Relaxed structures from a DFT study of the gas-phase addition WOF4 + SiH4 → W(SiH3)(OH)F4

They can include metastable forms and fragments. Learned potentials proposed many of the starting structures.

A free molecule (4 F, 4 H, 1 O, 1 Si and 1 W atoms, singlet), relaxed in ωB97X-D3(BJ):
11
pbc="F F F"
W -0.231 -0.858 0.375
F -0.405 -0.189 2.109
F 1.569 -0.95 0.891
F -0.429 -1.158 -1.462
F -0.095 -2.718 0.381
O -1.971 -0.212 0.266
H -2.407 0.27 0.981
Si 0.837 1.187 -0.736
H -0.158 1.877 -1.592
H 1.958 0.656 -1.544
H 1.332 2.096 0.329
